Relaxed structures from a DFT study of gaseous SiH3Me; name: methylsilane

They can include metastable forms and fragments. An ion may have rearranged or come apart. Learned potentials proposed many of the starting structures.

The cation of SiH3Me (1 C, 6 H and 1 Si atoms, charge +1, doublet), relaxed in ωB97X-D3(BJ):
8
pbc="F F F"
Si -0.645 0.673 -0.578
H -1.664 -0.319 -0.953
H -0.963 1.623 0.497
H 0.339 1.076 -1.592
C 0.669 -0.699 0.599
H 1.418 0.047 0.866
H 0.906 -1.407 -0.193
H -0.059 -0.993 1.353
